Relaxed structures: ZrNbWPd

A uniaxial stress strained ZrNbWPd along [010]. Positive strain is tensile. Indices refer to the conventional cell of the ordered crystal (Immm). The atoms and the rest of the lattice relaxed, so that the only stress is the imposed one.

ZrNbWPd (Immm), relaxed in r2SCAN:
{"group": "Immm", "cell": {"a": 3.411, "b": 4.52, "c": 18.005}, "sites": [["Nb", "4i", 0, 0, 0.3781], ["Pd", "4j", 0, 0.5, 0.2443], ["W", "2b", 0, 0.5, 0.5], ["W", "2d", 0, 0.5, 0], ["Zr", "4i", 0, 0, 0.1303]]}

ZrNbWPd (Immm), relaxed in PBEsol:
{"group": "Immm", "cell": {"a": 3.377, "b": 4.479, "c": 17.91}, "sites": [["Nb", "4i", 0, 0, 0.3776], ["Pd", "4j", 0, 0.5, 0.2448], ["W", "2b", 0, 0.5, 0.5], ["W", "2d", 0, 0.5, 0], ["Zr", "4i", 0, 0, 0.1304]]}

ZrNbWPd (Immm), relaxed in r2SCAN+D3(BJ)-ATM:
{"group": "Immm", "cell": {"a": 3.401, "b": 4.503, "c": 17.971}, "sites": [["Nb", "4i", 0, 0, 0.3779], ["Pd", "4j", 0, 0.5, 0.2444], ["W", "2b", 0, 0.5, 0.5], ["W", "2d", 0, 0.5, 0], ["Zr", "4i", 0, 0, 0.1304]]}

ZrNbWPd (Immm), relaxed in HSE06:
{"group": "Immm", "cell": {"a": 3.407, "b": 4.502, "c": 17.974}, "sites": [["Nb", "4i", 0, 0, 0.3788], ["Pd", "4j", 0, 0.5, 0.2439], ["W", "2b", 0, 0.5, 0.5], ["W", "2d", 0, 0.5, 0], ["Zr", "4i", 0, 0, 0.1306]]}

ZrNbWPd (Immm), relaxed in HSEsol:
{"group": "Immm", "cell": {"a": 3.382, "b": 4.46, "c": 17.848}, "sites": [["Nb", "4i", 0, 0, 0.3783], ["Pd", "4j", 0, 0.5, 0.2443], ["W", "2b", 0, 0.5, 0.5], ["W", "2d", 0, 0.5, 0], ["Zr", "4i", 0, 0, 0.131]]}

ZrNbWPd (Immm), -2% uniaxial strain along [010], relaxed in r2SCAN:
{"group": "Immm", "cell": {"a": 3.443, "b": 4.43, "c": 18.081}, "sites": [["Nb", "4i", 0, 0, 0.3774], ["Pd", "4j", 0, 0.5, 0.2446], ["W", "2b", 0, 0.5, 0.5], ["W", "2d", 0, 0.5, 0], ["Zr", "4i", 0, 0, 0.1311]]}

ZrNbWPd (Immm), -2% uniaxial strain along [010], relaxed in PBEsol:
{"group": "Immm", "cell": {"a": 3.413, "b": 4.389, "c": 17.966}, "sites": [["Nb", "4i", 0, 0, 0.377], ["Pd", "4j", 0, 0.5, 0.245], ["W", "2b", 0, 0.5, 0.5], ["W", "2d", 0, 0.5, 0], ["Zr", "4i", 0, 0, 0.1311]]}

ZrNbWPd (Immm), -2% uniaxial strain along [010], relaxed in r2SCAN+D3(BJ)-ATM:
{"group": "Immm", "cell": {"a": 3.434, "b": 4.413, "c": 18.045}, "sites": [["Nb", "4i", 0, 0, 0.3772], ["Pd", "4j", 0, 0.5, 0.2447], ["W", "2b", 0, 0.5, 0.5], ["W", "2d", 0, 0.5, 0], ["Zr", "4i", 0, 0, 0.1312]]}

ZrNbWPd (Immm), -2% uniaxial strain along [010], relaxed in HSEsol:
{"group": "Immm", "cell": {"a": 3.414, "b": 4.371, "c": 17.925}, "sites": [["Nb", "4i", 0, 0, 0.3778], ["Pd", "4j", 0, 0.5, 0.2445], ["W", "2b", 0, 0.5, 0.5], ["W", "2d", 0, 0.5, 0], ["Zr", "4i", 0, 0, 0.1318]]}

ZrNbWPd (Immm), -1% uniaxial strain along [010], relaxed in r2SCAN:
{"group": "Immm", "cell": {"a": 3.427, "b": 4.475, "c": 18.044}, "sites": [["Nb", "4i", 0, 0, 0.3777], ["Pd", "4j", 0, 0.5, 0.2444], ["W", "2b", 0, 0.5, 0.5], ["W", "2d", 0, 0.5, 0], ["Zr", "4i", 0, 0, 0.1307]]}

ZrNbWPd (Immm), -1% uniaxial strain along [010], relaxed in PBEsol:
{"group": "Immm", "cell": {"a": 3.394, "b": 4.434, "c": 17.941}, "sites": [["Nb", "4i", 0, 0, 0.3773], ["Pd", "4j", 0, 0.5, 0.2449], ["W", "2b", 0, 0.5, 0.5], ["W", "2d", 0, 0.5, 0], ["Zr", "4i", 0, 0, 0.1307]]}

ZrNbWPd (Immm), -1% uniaxial strain along [010], relaxed in r2SCAN+D3(BJ)-ATM:
{"group": "Immm", "cell": {"a": 3.417, "b": 4.458, "c": 18.01}, "sites": [["Nb", "4i", 0, 0, 0.3775], ["Pd", "4j", 0, 0.5, 0.2446], ["W", "2b", 0, 0.5, 0.5], ["W", "2d", 0, 0.5, 0], ["Zr", "4i", 0, 0, 0.1308]]}

ZrNbWPd (Immm), -1% uniaxial strain along [010], relaxed in HSEsol:
{"group": "Immm", "cell": {"a": 3.396, "b": 4.416, "c": 17.889}, "sites": [["Nb", "4i", 0, 0, 0.378], ["Pd", "4j", 0, 0.5, 0.2444], ["W", "2b", 0, 0.5, 0.5], ["W", "2d", 0, 0.5, 0], ["Zr", "4i", 0, 0, 0.1314]]}

ZrNbWPd (Immm), +1% uniaxial strain along [010], relaxed in r2SCAN:
{"group": "Immm", "cell": {"a": 3.397, "b": 4.565, "c": 17.961}, "sites": [["Nb", "4i", 0, 0, 0.3784], ["Pd", "4j", 0, 0.5, 0.2441], ["W", "2b", 0, 0.5, 0.5], ["W", "2d", 0, 0.5, 0], ["Zr", "4i", 0, 0, 0.13]]}

ZrNbWPd (Immm), +1% uniaxial strain along [010], relaxed in PBEsol:
{"group": "Immm", "cell": {"a": 3.362, "b": 4.524, "c": 17.872}, "sites": [["Nb", "4i", 0, 0, 0.3779], ["Pd", "4j", 0, 0.5, 0.2446], ["W", "2b", 0, 0.5, 0.5], ["W", "2d", 0, 0.5, 0], ["Zr", "4i", 0, 0, 0.13]]}

ZrNbWPd (Immm), +1% uniaxial strain along [010], relaxed in r2SCAN+D3(BJ)-ATM:
{"group": "Immm", "cell": {"a": 3.387, "b": 4.548, "c": 17.929}, "sites": [["Nb", "4i", 0, 0, 0.3782], ["Pd", "4j", 0, 0.5, 0.2443], ["W", "2b", 0, 0.5, 0.5], ["W", "2d", 0, 0.5, 0], ["Zr", "4i", 0, 0, 0.13]]}

ZrNbWPd (Immm), +1% uniaxial strain along [010], relaxed in HSEsol:
{"group": "Immm", "cell": {"a": 3.368, "b": 4.505, "c": 17.804}, "sites": [["Nb", "4i", 0, 0, 0.3786], ["Pd", "4j", 0, 0.5, 0.2442], ["W", "2b", 0, 0.5, 0.5], ["W", "2d", 0, 0.5, 0], ["Zr", "4i", 0, 0, 0.1306]]}

ZrNbWPd (Immm), +2% uniaxial strain along [010], relaxed in r2SCAN:
{"group": "Immm", "cell": {"a": 3.385, "b": 4.611, "c": 17.909}, "sites": [["Nb", "4i", 0, 0, 0.3788], ["Pd", "4j", 0, 0.5, 0.244], ["W", "2b", 0, 0.5, 0.5], ["W", "2d", 0, 0.5, 0], ["Zr", "4i", 0, 0, 0.1296]]}

ZrNbWPd (Immm), +2% uniaxial strain along [010], relaxed in PBEsol:
{"group": "Immm", "cell": {"a": 3.349, "b": 4.569, "c": 17.832}, "sites": [["Nb", "4i", 0, 0, 0.3782], ["Pd", "4j", 0, 0.5, 0.2445], ["W", "2b", 0, 0.5, 0.5], ["W", "2d", 0, 0.5, 0], ["Zr", "4i", 0, 0, 0.1297]]}

ZrNbWPd (Immm), +2% uniaxial strain along [010], relaxed in r2SCAN+D3(BJ)-ATM:
{"group": "Immm", "cell": {"a": 3.375, "b": 4.593, "c": 17.879}, "sites": [["Nb", "4i", 0, 0, 0.3786], ["Pd", "4j", 0, 0.5, 0.2442], ["W", "2b", 0, 0.5, 0.5], ["W", "2d", 0, 0.5, 0], ["Zr", "4i", 0, 0, 0.1297]]}

ZrNbWPd (Immm), +2% uniaxial strain along [010], relaxed in HSE06:
{"group": "Immm", "cell": {"a": 3.382, "b": 4.594, "c": 17.864}, "sites": [["Nb", "4i", 0, 0, 0.3795], ["Pd", "4j", 0, 0.5, 0.2437], ["W", "2b", 0, 0.5, 0.5], ["W", "2d", 0, 0.5, 0], ["Zr", "4i", 0, 0, 0.1298]]}

ZrNbWPd (Immm), +2% uniaxial strain along [010], relaxed in HSEsol:
{"group": "Immm", "cell": {"a": 3.357, "b": 4.55, "c": 17.747}, "sites": [["Nb", "4i", 0, 0, 0.3789], ["Pd", "4j", 0, 0.5, 0.2441], ["W", "2b", 0, 0.5, 0.5], ["W", "2d", 0, 0.5, 0], ["Zr", "4i", 0, 0, 0.1302]]}

ZrNbWPd (Immm), +2% uniaxial strain along [010], other dimensions held, relaxed in r2SCAN:
{"group": "Immm", "cell": {"a": 3.411, "b": 4.611, "c": 18.004}, "sites": [["Nb", "4i", 0, 0, 0.379], ["Pd", "4j", 0, 0.5, 0.2437], ["W", "2b", 0, 0.5, 0.5], ["W", "2d", 0, 0.5, 0], ["Zr", "4i", 0, 0, 0.1298]]}

ZrNbWPd (Immm), +2% uniaxial strain along [010], other dimensions held, relaxed in PBEsol:
{"group": "Immm", "cell": {"a": 3.377, "b": 4.569, "c": 17.91}, "sites": [["Nb", "4i", 0, 0, 0.3784], ["Pd", "4j", 0, 0.5, 0.2443], ["W", "2b", 0, 0.5, 0.5], ["W", "2d", 0, 0.5, 0], ["Zr", "4i", 0, 0, 0.1298]]}

ZrNbWPd (Immm), +2% uniaxial strain along [010], other dimensions held, relaxed in r2SCAN+D3(BJ)-ATM:
{"group": "Immm", "cell": {"a": 3.401, "b": 4.593, "c": 17.971}, "sites": [["Nb", "4i", 0, 0, 0.3787], ["Pd", "4j", 0, 0.5, 0.2439], ["W", "2b", 0, 0.5, 0.5], ["W", "2d", 0, 0.5, 0], ["Zr", "4i", 0, 0, 0.1298]]}

ZrNbWPd (Immm), +2% uniaxial strain along [010], other dimensions held, relaxed in HSEsol:
{"group": "Immm", "cell": {"a": 3.381, "b": 4.55, "c": 17.851}, "sites": [["Nb", "4i", 0, 0, 0.3791], ["Pd", "4j", 0, 0.5, 0.2438], ["W", "2b", 0, 0.5, 0.5], ["W", "2d", 0, 0.5, 0], ["Zr", "4i", 0, 0, 0.1304]]}
